Relaxed point defects in LaAlCu2S4 (P3121)

Each is one defect in a periodic cell, named by the atoms that it adds and removes. Nearby atoms may have rearranged, and its site needn't be the most stable one. Unless it was free, the lattice is the bulk crystal's, which may come from another functional.

One S vacancy (Al9Cu18La9S35, charge +2), loosely relaxed in r2SCAN+rVV10:
71
Lattice="9.0889 5.2475 0 0 10.4949 0 0 0 14.9771" pbc="T T T"
S 7.372 5.789 0.024
Al 8.252 14.23 0.001
S 1.381 9.261 0.095
S 4.329 11.057 0.083
Cu 5.348 5.616 1.206
Cu 8.388 10.833 1.167
Cu 2.357 10.794 1.44
S 1.518 2.401 1.723
S 4.584 7.695 1.718
S 7.657 12.918 1.691
La 1.675 7.44 2.413
La 7.682 7.645 2.442
La 4.775 12.96 2.464
S 0.081 5.097 3.265
S 6.222 5.124 3.267
S 3.392 10.517 3.509
Cu 7.664 13.941 3.733
Cu 1.485 3.423 3.762
Cu 4.574 8.638 3.789
Al 1.488 10.557 4.51
S 3.386 3.506 4.942
S 0.463 8.698 4.919
S 6.481 12.302 4.939
Al 4.793 5.241 4.964
S 3.453 7.011 4.99
S 6.45 8.708 5.007
Al 7.766 10.489 4.984
S 0.405 1.833 5.104
Cu 1.563 7.004 6.12
Cu 7.562 7.043 6.213
Cu 4.78 12.725 6.209
S 6.173 5.328 6.726
S 0.047 5.479 6.734
La 1.59 3.115 7.531
La 7.821 13.382 7.516
La 4.778 7.921 7.558
S 1.686 8.052 8.17
S 4.403 2.717 8.287
S 7.624 8.087 8.261
Cu 5.308 4.77 8.779
Cu 8.37 10.157 8.827
Cu 2.255 9.87 9.246
S 1.355 1.288 9.798
S 7.357 4.687 9.934
Al 8.225 6.752 9.948
S 4.404 9.881 9.88
S 1.281 4.749 10.03
S 4.35 6.381 10.017
Al 2.152 6.812 10
S 7.369 11.769 9.964
Al 5.156 11.977 9.983
Cu 2.156 3.003 11.16
Cu 5.235 8.244 11.152
Cu 8.254 13.552 11.183
S 4.343 2.601 11.723
S 7.398 7.858 11.694
S 1.352 8.03 11.678
La 5.821 5.225 12.511
La 2.838 10.518 12.546
La 8.759 10.467 12.486
S 1.32 2.529 13.232
S 4.35 7.867 13.229
S 7.399 13.102 13.249
Cu 8.246 7.431 13.777
Cu 2.172 7.462 13.763
Cu 5.235 12.693 13.812
S 1.297 5.752 14.923
Al 2.134 3.666 14.961
S 4.339 4.035 14.971
Al 5.157 8.982 14.974
S 7.369 9.259 14.952

One S vacancy (Al9Cu18La9S35, charge -2), loosely relaxed in r2SCAN+rVV10:
71
Lattice="9.0889 5.2475 0 0 10.4949 0 0 0 14.9771" pbc="T T T"
S 4.327 3.978 0.047
S 1.296 5.796 0.045
S 1.321 9.272 0.008
S 4.3 11.044 0.007
Al 8.202 14.211 0.017
Al 2.111 3.711 0.093
Cu 5.305 5.615 1.214
Cu 2.306 10.842 1.276
Cu 8.393 10.786 1.31
S 4.569 7.73 1.725
S 7.634 12.89 1.724
S 1.494 2.4 1.799
La 7.638 7.625 2.454
La 4.644 12.804 2.541
La 1.623 7.736 2.575
S 0.152 4.913 3.338
S 6.102 5.057 3.271
S 3.027 10.402 3.389
Cu 4.58 8.774 3.79
Cu 7.568 13.891 3.772
Cu 1.092 2.805 4.196
S 3.29 3.445 4.94
Al 4.699 5.223 5.009
S 3.394 7.053 4.959
S 6.529 8.6 4.976
S 0.342 8.866 4.973
Al 7.811 10.433 5.014
S 6.435 12.212 4.969
Al 1.386 10.916 5.114
Cu 8.465 6.987 5.947
Cu 1.519 7.19 6.167
Cu 4.567 12.357 6.187
S 6.244 5.484 6.611
S 0.123 5.485 6.725
S 3.093 10.703 6.662
La 4.721 8.116 7.417
La 7.743 13.416 7.439
La 1.737 2.85 7.546
S 7.744 8.007 8.105
S 4.679 2.838 8.252
S 1.589 8.104 8.265
Cu 5.403 4.966 8.647
Cu 2.362 10.199 8.73
Cu 8.395 10.091 8.768
S 4.393 6.498 9.941
Al 8.241 6.782 9.908
S 1.356 1.214 10.049
S 1.322 4.715 10.003
S 7.369 4.722 9.983
Al 2.178 6.783 9.952
S 4.353 9.976 9.973
S 7.436 11.718 9.99
Al 5.235 12.027 9.968
Cu 2.208 3.059 11.218
Cu 5.24 8.312 11.177
Cu 8.278 13.555 11.185
S 4.386 2.672 11.694
S 1.36 7.905 11.704
S 7.418 7.926 11.65
La 5.825 5.235 12.438
La 2.792 10.493 12.466
La 8.866 10.501 12.474
S 4.371 7.826 13.241
S 1.338 2.597 13.292
S 7.398 13.084 13.253
Cu 2.199 7.441 13.789
Cu 8.24 7.443 13.751
Cu 5.226 12.703 13.779
S 7.319 5.78 14.957
Al 5.164 8.989 14.967
S 7.376 9.282 14.95

One La vacancy (Al9Cu18La8S36, charge -3), loosely relaxed in r2SCAN+rVV10:
71
Lattice="9.0889 5.2475 0 0 10.4949 0 0 0 14.9771" pbc="T T T"
Al 2.117 3.781 0.003
S 7.416 5.797 0.023
Al 8.257 14.212 0.025
S 4.337 4.039 0.06
S 1.319 5.855 0.115
S 1.356 9.203 0.12
S 4.398 11.08 0.102
Cu 5.388 5.628 1.215
Cu 2.35 10.895 1.156
Cu 8.349 10.851 1.211
S 1.508 2.438 1.684
S 4.595 7.699 1.711
S 7.579 12.928 1.727
La 7.704 7.646 2.435
La 4.693 12.822 2.426
La 1.668 7.631 2.476
S 0.114 5.113 3.282
S 6.234 5.162 3.288
S 3.146 10.372 3.275
Cu 1.538 3.412 3.76
Cu 4.552 8.672 3.778
Cu 7.592 13.918 3.784
S 0.381 1.764 4.981
S 3.436 3.482 4.952
Al 4.805 5.245 4.988
S 3.429 7.006 5.019
S 0.388 8.728 4.993
S 6.446 8.725 4.971
Al 1.749 10.495 4.99
Al 7.797 10.494 4.992
S 6.44 12.262 5
Cu 1.532 7.076 6.215
Cu 7.587 7.07 6.194
Cu 4.549 12.31 6.198
S 6.223 5.339 6.697
S 0.106 5.384 6.708
S 3.137 10.62 6.712
La 1.664 2.844 7.508
La 7.697 13.322 7.545
La 4.681 8.143 7.553
S 4.603 2.792 8.265
S 1.513 8.056 8.292
S 7.577 8.064 8.252
Cu 5.39 4.863 8.771
Cu 2.354 10.092 8.833
Cu 8.352 10.138 8.781
S 1.356 1.284 9.862
S 1.323 4.637 9.863
S 7.424 4.696 9.949
S 4.338 6.446 9.926
S 4.411 9.906 9.863
Al 2.118 6.71 9.971
Al 8.258 6.779 9.952
S 7.352 11.715 9.998
Al 5.113 11.996 10.037
Cu 2.245 3 11.17
Cu 5.163 8.253 11.176
Cu 8.249 13.526 11.2
S 4.418 2.803 11.686
S 1.282 7.676 11.749
S 7.377 7.874 11.675
La 5.84 5.243 12.471
La 8.889 10.489 12.475
S 1.28 2.818 13.201
S 4.421 7.689 13.267
S 7.379 13.11 13.281
Cu 2.249 7.486 13.783
Cu 8.254 7.465 13.761
Cu 5.172 12.739 13.782
Al 5.111 8.991 14.92
S 7.349 9.269 14.973

One La vacancy (Al9Cu18La8S36, charge -2, atomic moments summing to 0.8 μB), loosely relaxed in r2SCAN+rVV10:
71
Lattice="9.0889 5.2475 0 0 10.4949 0 0 0 14.9771" pbc="T T T"
Al 2.123 3.787 0.002
S 4.349 4.035 0.037
S 7.412 5.803 0.019
Al 8.255 14.219 0.034
S 1.328 5.861 0.11
S 1.364 9.215 0.11
S 4.412 11.081 0.121
Cu 2.348 10.905 1.147
Cu 5.381 5.627 1.207
Cu 8.359 10.855 1.202
S 1.524 2.447 1.685
S 4.596 7.697 1.708
S 7.58 12.926 1.725
La 1.654 7.632 2.495
La 7.698 7.649 2.456
La 4.692 12.837 2.46
S 0.109 5.109 3.279
S 6.218 5.149 3.282
S 3.139 10.371 3.272
Cu 1.536 3.412 3.766
Cu 4.547 8.674 3.777
Cu 7.589 13.915 3.785
S 0.373 1.762 4.975
S 3.427 3.486 4.967
Al 4.799 5.248 4.99
S 3.418 7.005 5.004
S 0.379 8.73 5.001
S 6.438 8.728 4.975
Al 1.743 10.494 4.99
Al 7.793 10.496 4.99
S 6.432 12.262 4.995
Cu 1.531 7.076 6.211
Cu 7.583 7.073 6.193
Cu 4.544 12.309 6.199
S 0.099 5.39 6.711
S 6.209 5.351 6.705
S 3.129 10.624 6.715
La 1.651 2.847 7.492
La 4.68 8.132 7.522
La 7.692 13.324 7.524
S 4.605 2.794 8.267
S 1.526 8.047 8.293
S 7.577 8.063 8.255
Cu 5.383 4.864 8.781
Cu 2.357 10.079 8.846
Cu 8.36 10.132 8.788
S 4.43 9.904 9.847
S 1.362 1.272 9.866
S 1.329 4.63 9.869
S 4.348 6.451 9.948
Al 8.256 6.77 9.944
S 7.418 4.689 9.957
Al 2.122 6.702 9.972
S 7.365 11.712 10.004
Al 5.124 11.997 10.026
Cu 2.249 2.977 11.168
Cu 5.181 8.283 11.187
Cu 8.268 13.522 11.196
S 4.414 2.782 11.691
S 7.374 7.856 11.685
S 1.282 7.673 11.757
La 5.829 5.243 12.472
La 8.873 10.483 12.472
S 1.281 2.82 13.195
S 4.414 7.716 13.255
S 7.375 13.125 13.273
Cu 2.254 7.508 13.783
Cu 8.271 7.469 13.767
Cu 5.178 12.701 13.762
Al 5.12 8.991 14.93
S 7.36 9.276 14.961

One Cu vacancy (Al9Cu17La9S36, charge -1), relaxed in r2SCAN+rVV10:
71
Lattice="9.0889 5.2475 0 0 10.4949 0 0 0 14.9771" pbc="T T T"
Al 2.145 3.71 0.01
S 4.354 3.999 0.033
Al 5.169 8.96 0.005
S 1.324 9.259 0.014
S 7.379 9.255 0.025
S 4.33 11.03 0.005
Al 8.204 14.211 0.006
Cu 5.37 5.6 1.222
Cu 2.328 10.859 1.216
Cu 8.39 10.86 1.209
S 1.53 2.425 1.715
S 4.573 7.666 1.712
S 7.622 12.931 1.725
La 1.666 7.614 2.512
La 7.739 7.607 2.521
La 4.718 12.835 2.569
S 0.143 5.124 3.271
S 6.22 5.108 3.286
S 3.148 10.347 3.286
Cu 1.567 3.443 3.777
Cu 4.575 8.66 3.779
Cu 7.571 13.841 3.841
S 3.456 3.448 4.946
S 0.4 1.774 5.004
Al 4.783 5.223 4.993
S 3.425 7.008 4.998
S 0.402 8.736 4.99
S 6.472 8.741 4.955
Al 1.782 10.501 5.047
Al 7.806 10.554 4.98
S 6.387 12.249 5.056
Cu 1.536 7.071 6.202
Cu 7.595 7.093 6.199
S 0.141 5.363 6.699
S 6.171 5.412 6.724
S 3.183 10.707 6.737
La 1.827 2.823 7.427
La 4.668 8.154 7.48
La 7.654 13.337 7.464
S 4.671 2.774 8.197
S 1.548 8.054 8.271
S 7.572 8.079 8.271
Cu 5.339 4.853 8.801
Cu 2.32 10.133 8.754
Cu 8.403 10.129 8.767
S 1.318 1.227 9.973
S 1.311 4.698 9.979
S 7.364 4.717 9.99
S 4.349 6.479 9.976
Al 2.14 6.771 9.981
Al 8.196 6.794 9.966
S 4.328 9.97 9.997
S 7.39 11.707 9.999
Al 5.176 12.052 9.961
Cu 2.191 3.036 11.179
Cu 5.214 8.297 11.178
Cu 8.243 13.54 11.178
S 4.36 2.669 11.714
S 1.327 7.92 11.708
S 7.387 7.925 11.71
La 5.801 5.24 12.468
La 2.78 10.493 12.469
La 8.833 10.485 12.465
S 4.362 7.82 13.249
S 1.332 2.574 13.251
S 7.39 13.073 13.253
Cu 2.194 7.451 13.776
Cu 8.252 7.455 13.778
Cu 5.223 12.697 13.787
S 1.304 5.783 14.968
S 7.361 5.786 14.968

One Al vacancy (Al8Cu18La9S36, charge -3), loosely relaxed in r2SCAN+rVV10:
71
Lattice="9.0889 5.2475 0 0 10.4949 0 0 0 14.9771" pbc="T T T"
S 4.355 4.003 -0.001
S 7.362 5.772 0.008
Al 5.19 8.925 0.032
S 1.328 9.271 0.017
Al 8.213 14.201 0.023
S 7.396 9.243 0.05
Cu 5.357 5.603 1.217
Cu 2.395 10.83 1.222
Cu 8.429 10.89 1.217
S 1.584 2.437 1.698
S 4.548 7.658 1.725
S 7.58 12.93 1.726
La 4.616 12.726 2.526
La 7.765 7.568 2.637
La 1.643 7.971 2.794
S 0.186 5.136 3.271
S 6.161 5.077 3.287
S 3.158 10.427 3.311
Cu 4.612 8.781 3.723
Cu 1.484 3.336 3.839
Cu 7.596 13.85 3.832
S 0.32 1.638 4.871
S 3.426 3.451 4.964
Al 4.753 5.252 4.995
S 3.424 7.052 5.013
S 6.429 8.788 4.99
Al 7.881 10.497 4.987
S 6.416 12.197 4.972
S 0.312 8.854 5.102
Cu 7.6 7.131 6.14
Cu 1.482 7.159 6.131
Cu 4.597 12.211 6.231
S 0.172 5.373 6.714
S 6.165 5.418 6.701
S 3.164 10.559 6.677
La 1.638 2.5 7.195
La 7.761 13.392 7.345
La 4.619 8.243 7.458
S 4.567 2.831 8.245
S 7.599 8.056 8.248
S 1.587 8.062 8.277
Cu 5.361 4.891 8.769
Cu 8.435 10.1 8.77
Cu 2.405 10.159 8.767
S 7.399 11.737 9.946
S 1.333 1.219 9.973
S 7.366 4.724 9.973
S 4.356 6.489 9.987
Al 2.145 6.78 9.999
Al 8.217 6.789 9.96
Al 5.194 12.068 9.953
S 1.283 4.729 10.07
S 4.367 9.987 10.051
Cu 2.193 3.03 11.19
Cu 5.234 8.289 11.204
Cu 8.255 13.546 11.156
S 4.377 2.715 11.691
S 7.408 7.909 11.715
S 1.344 7.988 11.699
La 5.816 5.247 12.47
La 2.777 10.492 12.476
La 8.818 10.491 12.478
S 7.406 13.087 13.241
S 1.344 2.511 13.258
S 4.378 7.79 13.265
Cu 8.26 7.446 13.803
Cu 2.198 7.469 13.769
Cu 5.236 12.7 13.754
S 1.28 5.774 14.893
S 4.36 11.006 14.91
Al 2.144 3.722 14.956

One Al vacancy (Al8Cu18La9S36, charge -2, atomic moments summing to 0.8 μB), relaxed in r2SCAN+rVV10:
71
Lattice="9.0889 5.2475 0 0 10.4949 0 0 0 14.9771" pbc="T T T"
S 4.353 4.002 0.005
S 7.366 5.778 0.017
Al 5.189 8.929 0.028
S 1.329 9.269 0.014
Al 8.212 14.205 0.019
S 7.396 9.245 0.056
Cu 5.358 5.601 1.215
Cu 2.4 10.819 1.226
Cu 8.43 10.89 1.22
S 1.588 2.429 1.699
S 4.559 7.657 1.73
S 7.595 12.93 1.731
La 4.612 12.728 2.509
La 7.754 7.569 2.618
La 1.659 7.931 2.736
S 0.179 5.115 3.274
S 6.148 5.065 3.285
S 3.145 10.408 3.314
Cu 4.593 8.766 3.734
Cu 1.472 3.31 3.845
Cu 7.589 13.854 3.84
S 0.32 1.613 4.883
S 3.418 3.443 4.968
Al 4.744 5.246 4.998
S 3.418 7.048 5.012
S 6.418 8.789 5
Al 7.873 10.495 4.987
S 6.418 12.21 4.969
S 0.305 8.864 5.079
Cu 7.603 7.136 6.134
Cu 1.456 7.188 6.109
Cu 4.598 12.228 6.234
S 0.172 5.4 6.713
S 6.163 5.425 6.7
S 3.172 10.57 6.672
La 1.625 2.517 7.215
La 7.751 13.411 7.404
La 4.647 8.243 7.467
S 4.574 2.833 8.243
S 7.615 8.059 8.243
S 1.599 8.072 8.266
Cu 5.36 4.898 8.768
Cu 8.442 10.098 8.766
Cu 2.417 10.165 8.759
S 7.402 11.736 9.938
S 1.339 1.222 9.965
S 7.368 4.721 9.97
S 4.355 6.492 9.981
Al 2.144 6.783 9.998
Al 8.222 6.787 9.962
S 4.371 9.978 10.042
Al 5.195 12.061 9.958
S 1.29 4.727 10.055
Cu 2.195 3.032 11.188
Cu 5.237 8.284 11.203
Cu 8.253 13.542 11.159
S 4.378 2.709 11.691
S 7.408 7.903 11.714
S 1.342 7.985 11.699
La 5.814 5.249 12.48
La 2.781 10.493 12.476
La 8.828 10.491 12.484
S 7.403 13.087 13.242
S 1.342 2.521 13.255
S 4.378 7.792 13.264
Cu 2.199 7.466 13.769
Cu 8.259 7.45 13.804
Cu 5.234 12.703 13.76
S 1.286 5.782 14.912
S 4.36 11.013 14.927
Al 2.141 3.724 14.957

One interstitial S atom (Al9Cu18La9S37, charge -2), loosely relaxed in r2SCAN+rVV10:
73
Lattice="9.0889 5.2475 0 0 10.4949 0 0 0 14.9771" pbc="T T T"
Al 2.111 3.757 0.04
S 1.256 5.829 0.022
S 4.314 4.049 0.107
S 1.318 9.324 0.086
Al 8.199 14.324 0.091
S 7.309 5.855 0.176
S 7.49 9.198 0.248
S 4.259 11.14 0.24
Cu 5.196 5.72 1.289
Cu 2.24 10.912 1.349
Cu 8.408 10.948 1.283
S 4.596 7.863 1.661
S 7.535 12.971 1.724
S 1.488 2.506 1.789
La 1.75 7.667 2.463
La 4.635 12.917 2.531
La 7.655 7.613 2.58
S 6.104 5.146 3.319
S 0.159 5.233 3.359
S 3.13 10.414 3.371
Cu 4.589 8.712 3.77
Cu 7.549 13.953 3.79
Cu 1.476 3.47 3.856
Al 4.725 5.282 5.042
S 3.398 7.069 5.012
S 0.358 8.749 4.976
Al 1.699 10.523 5.047
Al 7.806 10.547 5.037
S 6.416 12.299 5.04
S 0.354 1.81 5.085
S 3.369 3.519 5.06
S 6.427 8.79 5.051
Cu 1.504 7.1 6.213
Cu 4.527 12.346 6.242
Cu 7.545 7.116 6.268
S 6.142 5.41 6.74
S 3.117 10.646 6.739
S 0.107 5.396 6.768
La 4.639 8.127 7.545
La 7.686 13.392 7.51
La 1.641 2.897 7.593
S 4.531 2.804 8.316
S 1.495 8.072 8.29
S 7.573 8.073 8.351
Cu 5.261 4.889 8.775
Cu 2.287 10.137 8.792
Cu 8.362 10.13 8.84
S 7.329 4.678 9.896
S 4.322 9.934 9.881
S 7.381 11.807 9.934
S 1.326 1.248 10
S 4.299 6.499 9.963
Al 8.204 6.709 10.001
Al 2.093 6.815 10.046
S 1.232 4.752 10.085
Al 5.165 12.015 10.052
Cu 8.275 13.581 11.168
Cu 2.115 3.069 11.253
Cu 5.171 8.287 11.286
S 4.313 2.781 11.704
S 1.351 8.058 11.728
S 7.378 7.677 11.796
La 5.806 5.254 12.545
La 2.955 10.524 12.534
La 8.604 10.486 12.575
S 5.829 10.407 12.686
S 1.34 2.537 13.327
S 4.3 7.671 13.34
S 7.402 13.358 13.255
Cu 5.288 12.55 13.675
Cu 2.113 7.505 13.812
Cu 8.27 7.427 13.886
Al 5.297 9.165 14.757

One interstitial S atom (Al9Cu18La9S37, charge -1, atomic moments summing to 0.8 μB), loosely relaxed in r2SCAN+rVV10:
73
Lattice="9.0889 5.2475 0 0 10.4949 0 0 0 14.9771" pbc="T T T"
Al 2.126 3.732 0.024
S 1.286 5.808 0.02
S 4.345 3.992 0.055
S 7.327 5.833 0.13
S 1.312 9.303 0.074
Al 8.193 14.287 0.085
S 7.473 9.2 0.232
S 4.25 11.106 0.267
Cu 5.239 5.676 1.241
Cu 8.427 10.933 1.266
Cu 2.207 10.891 1.355
S 4.593 7.807 1.666
S 7.541 12.95 1.731
S 1.506 2.501 1.783
La 1.73 7.646 2.486
La 7.665 7.601 2.573
La 4.637 12.904 2.58
S 6.102 5.128 3.303
S 0.152 5.213 3.351
S 3.129 10.394 3.362
Cu 4.582 8.689 3.763
Cu 7.554 13.945 3.793
Cu 1.485 3.465 3.852
Al 4.733 5.279 5.041
S 3.396 7.06 5.01
S 0.357 8.75 4.985
S 6.426 8.785 5.032
Al 1.699 10.523 5.043
Al 7.805 10.543 5.034
S 0.352 1.808 5.07
S 3.369 3.519 5.064
S 6.417 12.297 5.05
Cu 1.505 7.102 6.212
Cu 7.546 7.118 6.254
Cu 4.534 12.361 6.259
S 3.114 10.667 6.739
S 0.106 5.405 6.764
S 6.134 5.425 6.754
La 4.639 8.15 7.51
La 7.69 13.402 7.514
La 1.641 2.912 7.572
S 4.532 2.843 8.324
S 1.512 8.072 8.29
S 7.575 8.092 8.334
Cu 5.28 4.925 8.817
Cu 8.381 10.14 8.841
Cu 2.259 10.153 8.777
S 7.342 4.702 9.934
S 4.303 9.963 9.873
S 7.376 11.804 9.938
S 1.321 1.261 10.003
S 4.331 6.558 10.006
Al 8.2 6.746 9.991
Al 5.158 12.042 10.048
S 1.255 4.767 10.078
Al 2.112 6.833 10.054
Cu 2.125 3.081 11.247
Cu 8.257 13.57 11.177
Cu 5.204 8.433 11.328
S 4.315 2.789 11.719
S 1.335 8.058 11.735
S 7.387 7.756 11.782
La 5.827 5.258 12.523
La 2.861 10.535 12.525
La 8.642 10.494 12.561
S 5.749 10.424 12.695
S 1.329 2.531 13.311
S 4.312 7.648 13.341
S 7.391 13.273 13.263
Cu 2.121 7.492 13.799
Cu 5.255 12.526 13.774
Cu 8.258 7.448 13.873
Al 5.266 9.116 14.802

One interstitial La atom (Al9Cu18La10S36, charge +3), loosely relaxed in r2SCAN+rVV10:
73
Lattice="9.0889 5.2475 0 0 10.4949 0 0 0 14.9771" pbc="T T T"
S 7.448 5.747 0.019
S 4.335 4.014 0.097
S 1.355 9.146 0.172
Cu 2.436 11.027 0.884
Cu 5.423 5.617 1.22
Cu 8.371 10.949 1.17
S 1.418 2.403 1.653
S 4.679 7.731 1.69
S 7.621 13.011 1.755
La 1.949 7.127 2.476
La 7.444 8.08 2.489
La 0.031 10.347 2.472
La 4.699 12.781 2.485
S 3.03 10.333 3.199
S 0.027 5.069 3.279
S 6.253 5.206 3.323
Cu 1.471 3.368 3.748
Cu 4.489 8.701 3.8
Cu 7.344 13.875 4.098
S 0.43 8.608 4.786
S 0.342 1.646 4.924
S 3.396 3.479 4.885
Al 4.794 5.216 5.035
S 3.447 7.001 5.023
S 6.366 8.754 5.06
Al 1.817 10.403 5.098
Al 7.783 10.483 5.084
S 6.343 12.178 5.056
Cu 1.539 7.086 6.2
Cu 7.584 7.06 6.175
Cu 4.445 12.373 6.202
S 0.148 5.382 6.725
S 6.194 5.355 6.738
S 3.175 10.616 6.77
La 1.629 2.876 7.536
La 4.705 8.093 7.587
La 7.669 13.338 7.596
S 7.638 8.045 8.243
S 4.541 2.836 8.267
S 1.512 8.076 8.251
Cu 5.323 4.897 8.788
Cu 2.315 10.106 8.825
Cu 8.367 10.125 8.771
S 1.295 4.709 9.939
S 1.303 1.222 9.967
S 7.334 4.693 9.972
S 4.318 6.465 9.995
Al 2.109 6.79 9.971
Al 8.183 6.756 9.974
S 4.339 9.953 9.97
S 7.345 11.693 9.968
Al 5.139 12.04 9.974
Cu 2.157 3.053 11.138
Cu 8.239 13.516 11.12
Cu 5.193 8.286 11.168
S 4.318 2.691 11.693
S 1.301 7.932 11.705
S 7.35 7.874 11.707
La 5.76 5.252 12.412
La 8.805 10.443 12.375
La 2.772 10.503 12.368
S 1.318 2.547 13.2
S 4.314 7.796 13.22
S 7.344 13.007 13.165
Cu 2.15 7.431 13.762
Cu 8.243 7.44 13.775
Cu 5.191 12.802 13.764
Al 8.197 14.083 14.834
Al 2.132 3.676 14.918
S 1.275 5.742 14.945
Al 5.18 8.974 14.863
S 7.382 9.33 14.899
S 4.415 11.065 14.916

One interstitial La atom (Al9Cu18La10S36, charge +2, atomic moments summing to 0.6 μB), loosely relaxed in r2SCAN+rVV10:
73
Lattice="9.0889 5.2475 0 0 10.4949 0 0 0 14.9771" pbc="T T T"
S 7.424 5.749 0
S 4.345 4.023 0.062
S 1.342 9.226 0.052
Cu 2.461 11.03 0.906
Cu 5.408 5.622 1.214
Cu 8.378 10.935 1.161
S 1.458 2.422 1.668
S 4.633 7.72 1.694
S 7.651 13.018 1.729
La 1.823 7.329 2.488
La 7.466 8.02 2.479
La 0.047 10.346 2.487
La 4.685 12.822 2.486
S 3.017 10.332 3.231
S 0.047 5.088 3.274
S 6.219 5.175 3.308
Cu 1.462 3.37 3.767
Cu 4.489 8.695 3.799
Cu 7.337 13.85 4.067
S 3.388 3.468 4.912
S 0.372 8.669 4.923
S 0.361 1.669 4.973
Al 4.77 5.22 5.018
S 3.422 6.998 5.008
S 6.344 12.161 5.039
S 6.366 8.745 5.054
Al 1.806 10.42 5.139
Al 7.787 10.467 5.054
Cu 1.537 7.059 6.203
Cu 7.568 7.054 6.174
Cu 4.46 12.365 6.204
S 6.18 5.35 6.722
S 0.137 5.368 6.718
S 3.208 10.594 6.783
La 1.625 2.856 7.519
La 7.687 13.341 7.549
La 4.697 8.076 7.551
S 7.621 8.038 8.247
S 4.541 2.827 8.27
S 1.528 8.058 8.257
Cu 5.331 4.887 8.78
Cu 2.32 10.097 8.829
Cu 8.369 10.114 8.768
S 1.298 4.698 9.942
S 1.308 1.211 9.973
S 7.344 4.688 9.964
S 4.328 6.453 9.995
Al 2.12 6.774 9.972
Al 8.189 6.753 9.969
S 4.34 9.943 9.983
S 7.353 11.691 9.957
Al 5.145 12.029 9.973
Cu 2.159 3.043 11.146
Cu 8.244 13.511 11.118
Cu 5.205 8.277 11.169
S 4.325 2.685 11.688
S 1.306 7.912 11.701
S 7.365 7.871 11.704
La 5.774 5.245 12.427
La 8.815 10.445 12.393
La 2.756 10.489 12.396
S 1.324 2.557 13.217
S 4.33 7.803 13.226
S 7.347 12.994 13.159
Cu 2.171 7.425 13.758
Cu 8.247 7.447 13.78
Cu 5.193 12.787 13.76
Al 8.196 14.113 14.81
Al 2.139 3.696 14.933
Al 5.187 8.962 14.893
S 7.385 9.335 14.884
S 4.429 11.056 14.927
S 1.287 5.762 14.951

One interstitial Cu atom (Al9Cu19La9S36, charge +1), relaxed in r2SCAN+rVV10:
73
Lattice="9.0889 5.2475 0 0 10.4949 0 0 0 14.9771" pbc="T T T"
Al 2.15 3.747 0
S 4.357 4.017 0.024
Al 5.167 8.965 0
S 1.326 9.235 0.031
S 7.369 9.278 0.037
Al 8.179 14.178 0.001
Cu 8.405 10.867 1.212
Cu 5.316 5.595 1.27
Cu 2.46 10.808 1.298
S 1.515 2.41 1.689
S 4.574 7.681 1.717
S 7.626 12.922 1.734
La 7.68 7.644 2.549
La 4.765 12.845 2.518
La 1.684 7.57 2.559
S 0.138 5.103 3.28
S 6.226 5.12 3.286
S 3.222 10.378 3.335
Cu 1.513 3.399 3.804
Cu 4.588 8.644 3.789
Cu 7.619 13.913 3.801
S 3.44 3.457 4.934
S 0.386 1.756 5.005
Al 4.794 5.23 4.99
S 3.431 6.999 4.995
S 0.42 8.724 4.982
S 6.458 8.737 4.999
Al 1.767 10.5 5.014
Al 7.834 10.496 5.015
S 6.47 12.265 5.016
Cu 1.55 7.069 6.2
Cu 7.589 7.069 6.197
Cu 4.571 12.327 6.2
S 0.16 5.371 6.722
S 6.186 5.379 6.716
S 3.165 10.636 6.731
La 1.66 2.854 7.497
La 4.693 8.114 7.494
La 7.732 13.373 7.49
S 4.568 2.83 8.262
S 1.558 8.057 8.264
S 7.617 8.07 8.252
Cu 5.351 4.89 8.776
Cu 2.325 10.125 8.782
Cu 8.395 10.138 8.779
S 4.343 9.957 9.949
S 1.313 1.212 9.983
S 1.288 4.702 10.019
S 7.351 4.722 9.979
S 4.336 6.466 9.983
Al 2.127 6.771 9.985
Al 8.2 6.788 9.966
S 7.374 11.733 9.965
Al 5.164 12.035 9.965
Cu 2.178 3.011 11.17
Cu 5.184 8.295 11.161
Cu 8.235 13.55 11.156
S 7.362 7.977 11.648
S 4.341 2.66 11.71
S 1.313 7.943 11.697
La 5.748 5.24 12.417
La 2.829 10.473 12.418
La 8.786 10.542 12.451
S 4.363 7.828 13.238
S 7.375 13.09 13.229
S 1.314 2.544 13.275
Cu 2.201 7.424 13.723
Cu 8.12 7.552 13.689
Cu 5.22 12.717 13.78
Cu 0.568 0.954 14.949
S 1.303 5.809 14.967
S 7.341 5.786 14.956
S 4.346 11.039 14.965
